Relaxed structures from a DFT study of CNH adsorbed on Si-terminated NiSi2(111)

They can include metastable forms and reference structures, such as a clean host or a free molecule. Learned potentials proposed many of the starting structures, and made any amorphous part.

A slab (CHNNi36Si72), relaxed in rev-vdW-DF2 with the first 54 atoms held:
111
Lattice="11.5344 0 0 -5.7672 9.9891 0 0 0 27.5" pbc="T T F"
Si 0 2.22 6
Si 3.845 2.22 6
Si 7.69 2.22 6
Si -1.922 5.55 6
Si 1.922 5.55 6
Si 5.767 5.55 6
Si -3.845 8.879 6
Si 0 8.879 6
Si 3.845 8.879 6
Ni 1.922 1.11 6.785
Ni 5.767 1.11 6.785
Ni 9.612 1.11 6.785
Ni 0 4.44 6.785
Ni 3.845 4.44 6.785
Ni 7.69 4.44 6.785
Ni -1.922 7.769 6.785
Ni 1.922 7.769 6.785
Ni 5.767 7.769 6.785
Si 0 0 7.57
Si 3.845 0 7.57
Si 7.69 0 7.57
Si -1.922 3.33 7.57
Si 1.922 3.33 7.57
Si 5.767 3.33 7.57
Si -3.845 6.659 7.57
Si 0 6.659 7.57
Si 3.845 6.659 7.57
Si 1.922 1.11 9.139
Si 5.767 1.11 9.139
Si 9.612 1.11 9.139
Si 0 4.44 9.139
Si 3.845 4.44 9.139
Si 7.69 4.44 9.139
Si -1.922 7.769 9.139
Si 1.922 7.769 9.139
Si 5.767 7.769 9.139
Ni 0 0 9.924
Ni 3.845 0 9.924
Ni 7.69 0 9.924
Ni -1.922 3.33 9.924
Ni 1.922 3.33 9.924
Ni 5.767 3.33 9.924
Ni -3.845 6.659 9.924
Ni 0 6.659 9.924
Ni 3.845 6.659 9.924
Si 0 2.22 10.709
Si 3.845 2.22 10.709
Si 7.69 2.22 10.709
Si -1.922 5.55 10.709
Si 1.922 5.55 10.709
Si 5.767 5.55 10.709
Si -3.845 8.879 10.709
Si 0 8.879 10.709
Si 3.845 8.879 10.709
Si 7.735 0.005 12.277
Si 1.952 3.309 12.283
Si 5.795 3.314 12.281
Si 9.631 3.288 12.277
Si -3.824 6.633 12.271
Si 0.045 6.633 12.277
Si 3.877 6.644 12.283
Si -5.761 9.985 12.266
Si -1.889 9.984 12.27
Ni -1.892 5.484 13.025
Ni -3.856 8.886 13.012
Ni 0.072 8.886 13.025
Ni 0.029 2.201 13.086
Ni 3.877 2.196 13.07
Ni 7.702 2.213 13.122
Ni 1.964 5.526 13.061
Ni 5.804 5.533 13.07
Ni 3.875 8.863 13.086
Si -1.891 7.751 13.62
Si 1.954 1.093 13.876
Si 5.785 1.088 13.921
Si 9.633 1.098 13.889
Si 0.037 4.423 13.868
Si 3.889 4.414 13.874
Si 7.718 4.435 13.921
Si 1.955 7.745 13.868
Si 5.798 7.75 13.876
Si -1.869 5.484 15.412
Si -3.813 8.861 15.359
Si 0.083 8.866 15.412
Si 0.056 2.182 15.477
Si 3.886 2.195 15.471
Si 7.7 2.214 15.524
Si 2.004 5.503 15.455
Si 5.809 5.526 15.471
Si 3.906 8.85 15.477
Ni -1.847 7.726 15.79
Ni 1.987 1.041 16.197
Ni 9.639 1.095 16.192
Ni 0.07 4.418 16.179
Ni 3.902 4.406 16.175
Ni 1.976 7.72 16.179
Ni 5.859 7.748 16.198
Ni 5.758 1.039 16.265
Ni 7.747 4.483 16.265
Si -1.863 3.33 16.928
Si 1.977 3.284 16.922
Si 5.809 3.306 16.943
Si 3.911 6.635 16.922
Si -0.025 6.674 16.894
Si 1.952 9.938 16.928
Si -5.722 9.963 16.929
Si -3.646 6.824 17.051
Si -1.966 9.735 17.051
C -2.12 7.884 17.757
N -0.977 7.224 18.287
H -0.831 7.136 19.293

A slab (CHNNi36Si72), relaxed in rev-vdW-DF2 with the first 54 atoms held:
111
Lattice="11.5344 0 0 -5.7672 9.9891 0 0 0 27.5" pbc="T T F"
Si 0 2.22 6
Si 3.845 2.22 6
Si 7.69 2.22 6
Si -1.922 5.55 6
Si 1.922 5.55 6
Si 5.767 5.55 6
Si -3.845 8.879 6
Si 0 8.879 6
Si 3.845 8.879 6
Ni 1.922 1.11 6.785
Ni 5.767 1.11 6.785
Ni 9.612 1.11 6.785
Ni 0 4.44 6.785
Ni 3.845 4.44 6.785
Ni 7.69 4.44 6.785
Ni -1.922 7.769 6.785
Ni 1.922 7.769 6.785
Ni 5.767 7.769 6.785
Si 0 0 7.57
Si 3.845 0 7.57
Si 7.69 0 7.57
Si -1.922 3.33 7.57
Si 1.922 3.33 7.57
Si 5.767 3.33 7.57
Si -3.845 6.659 7.57
Si 0 6.659 7.57
Si 3.845 6.659 7.57
Si 1.922 1.11 9.139
Si 5.767 1.11 9.139
Si 9.612 1.11 9.139
Si 0 4.44 9.139
Si 3.845 4.44 9.139
Si 7.69 4.44 9.139
Si -1.922 7.769 9.139
Si 1.922 7.769 9.139
Si 5.767 7.769 9.139
Ni 0 0 9.924
Ni 3.845 0 9.924
Ni 7.69 0 9.924
Ni -1.922 3.33 9.924
Ni 1.922 3.33 9.924
Ni 5.767 3.33 9.924
Ni -3.845 6.659 9.924
Ni 0 6.659 9.924
Ni 3.845 6.659 9.924
Si 0 2.22 10.709
Si 3.845 2.22 10.709
Si 7.69 2.22 10.709
Si -1.922 5.55 10.709
Si 1.922 5.55 10.709
Si 5.767 5.55 10.709
Si -3.845 8.879 10.709
Si 0 8.879 10.709
Si 3.845 8.879 10.709
Si -1.886 3.315 12.272
Si 1.955 3.312 12.28
Si 5.795 3.297 12.277
Si -3.811 6.638 12.267
Si 3.87 6.643 12.27
Si 0.03 6.656 12.275
Si -5.731 9.972 12.271
Si -1.885 9.958 12.283
Si 1.959 9.969 12.272
Ni 5.802 5.527 13.044
Ni 0.034 2.202 13.061
Ni 3.875 2.18 13.061
Ni 7.732 2.198 13.05
Ni -1.885 5.538 13.063
Ni 1.941 5.542 13.052
Ni -3.818 8.841 13.07
Ni 0.054 8.871 13.106
Ni 3.884 8.858 13.054
Si 1.954 1.075 13.85
Si 9.652 1.088 13.85
Si 3.867 4.411 13.801
Si 7.728 4.419 13.834
Si 5.811 1.107 13.896
Si 0.037 4.422 13.851
Si 1.974 7.745 13.902
Si 5.796 7.738 13.863
Si -1.88 7.755 13.867
Si 0.06 2.196 15.436
Si 7.772 2.17 15.429
Si -1.883 5.531 15.446
Si 1.962 5.527 15.439
Si 5.829 5.513 15.385
Si 3.903 8.888 15.421
Si 3.883 2.158 15.456
Si -3.796 8.819 15.454
Si 0.082 8.851 15.498
Ni 3.876 4.382 16.07
Ni 7.726 4.402 16.137
Ni 1.965 1.047 16.154
Ni 5.839 1.104 16.224
Ni 9.684 1.092 16.164
Ni 0.039 4.421 16.153
Ni -1.856 7.744 16.172
Ni 2.021 7.726 16.238
Ni 5.793 7.702 16.175
Si -1.883 3.309 16.883
Si 1.932 3.268 16.927
Si 5.831 3.326 16.934
Si -3.79 6.623 16.917
Si 0.062 6.629 16.93
Si -5.721 9.933 16.886
Si -1.865 9.961 16.916
Si 1.999 9.97 16.934
Si 3.901 6.674 17.069
C 4.324 5.025 17.82
N 5.25 4.312 18.427
H 5.778 4.672 19.234

A slab (CHNNi36Si72), relaxed in rev-vdW-DF2 with the first 54 atoms held:
111
Lattice="11.5344 0 0 -5.7672 9.9891 0 0 0 27.5" pbc="T T F"
Si 0 2.22 6
Si 3.845 2.22 6
Si 7.69 2.22 6
Si -1.922 5.55 6
Si 1.922 5.55 6
Si 5.767 5.55 6
Si -3.845 8.879 6
Si 0 8.879 6
Si 3.845 8.879 6
Ni 1.922 1.11 6.785
Ni 5.767 1.11 6.785
Ni 9.612 1.11 6.785
Ni 0 4.44 6.785
Ni 3.845 4.44 6.785
Ni 7.69 4.44 6.785
Ni -1.922 7.769 6.785
Ni 1.922 7.769 6.785
Ni 5.767 7.769 6.785
Si 0 0 7.57
Si 3.845 0 7.57
Si 7.69 0 7.57
Si -1.922 3.33 7.57
Si 1.922 3.33 7.57
Si 5.767 3.33 7.57
Si -3.845 6.659 7.57
Si 0 6.659 7.57
Si 3.845 6.659 7.57
Si 1.922 1.11 9.139
Si 5.767 1.11 9.139
Si 9.612 1.11 9.139
Si 0 4.44 9.139
Si 3.845 4.44 9.139
Si 7.69 4.44 9.139
Si -1.922 7.769 9.139
Si 1.922 7.769 9.139
Si 5.767 7.769 9.139
Ni 0 0 9.924
Ni 3.845 0 9.924
Ni 7.69 0 9.924
Ni -1.922 3.33 9.924
Ni 1.922 3.33 9.924
Ni 5.767 3.33 9.924
Ni -3.845 6.659 9.924
Ni 0 6.659 9.924
Ni 3.845 6.659 9.924
Si 0 2.22 10.709
Si 3.845 2.22 10.709
Si 7.69 2.22 10.709
Si -1.922 5.55 10.709
Si 1.922 5.55 10.709
Si 5.767 5.55 10.709
Si -3.845 8.879 10.709
Si 0 8.879 10.709
Si 3.845 8.879 10.709
Si -1.895 3.313 12.266
Si 1.956 3.314 12.276
Si 5.795 3.319 12.274
Si -3.81 6.644 12.273
Si 0.043 6.637 12.278
Si 3.88 6.634 12.275
Si -5.736 9.967 12.265
Si -1.889 9.983 12.278
Si 1.949 9.969 12.27
Ni 0.023 2.195 13.039
Ni 3.879 2.219 13.087
Ni 7.722 2.202 13.053
Ni -1.883 5.53 13.061
Ni 1.971 5.522 13.088
Ni 5.806 5.534 13.074
Ni -3.807 8.868 13.059
Ni 0.029 8.858 13.06
Ni 3.879 8.859 13.052
Si 1.956 1.096 13.842
Si 5.804 1.089 13.848
Si 9.637 1.084 13.839
Si 0.039 4.414 13.842
Si 7.732 4.42 13.847
Si 5.807 7.757 13.846
Si 3.9 4.43 13.917
Si -1.888 7.749 13.855
Si 1.959 7.751 13.851
Si -0.021 2.148 15.396
Si 7.734 2.191 15.424
Si -1.852 5.522 15.44
Si 0.045 8.845 15.443
Si 3.892 8.839 15.425
Si -3.781 8.864 15.44
Si 3.886 2.21 15.47
Si 1.991 5.5 15.474
Si 5.822 5.522 15.46
Ni 1.952 1.094 16.14
Ni 5.807 1.081 16.147
Ni 0.056 4.381 16.139
Ni 7.762 4.412 16.147
Ni 5.832 7.756 16.145
Ni 9.622 1.054 16.154
Ni -1.866 7.741 16.161
Ni 1.968 7.727 16.152
Ni 3.934 4.428 16.299
Si 1.891 3.249 16.924
Si -1.858 3.286 16.89
Si 5.884 3.281 16.912
Si -3.784 6.636 16.87
Si 0.046 6.607 16.917
Si 3.912 6.695 16.918
Si 1.95 9.946 16.865
Si -5.723 9.977 16.888
Si -1.89 9.966 16.917
C 3.11 3.952 18.127
N 3.354 4.096 19.335
H 4.209 4.591 19.619
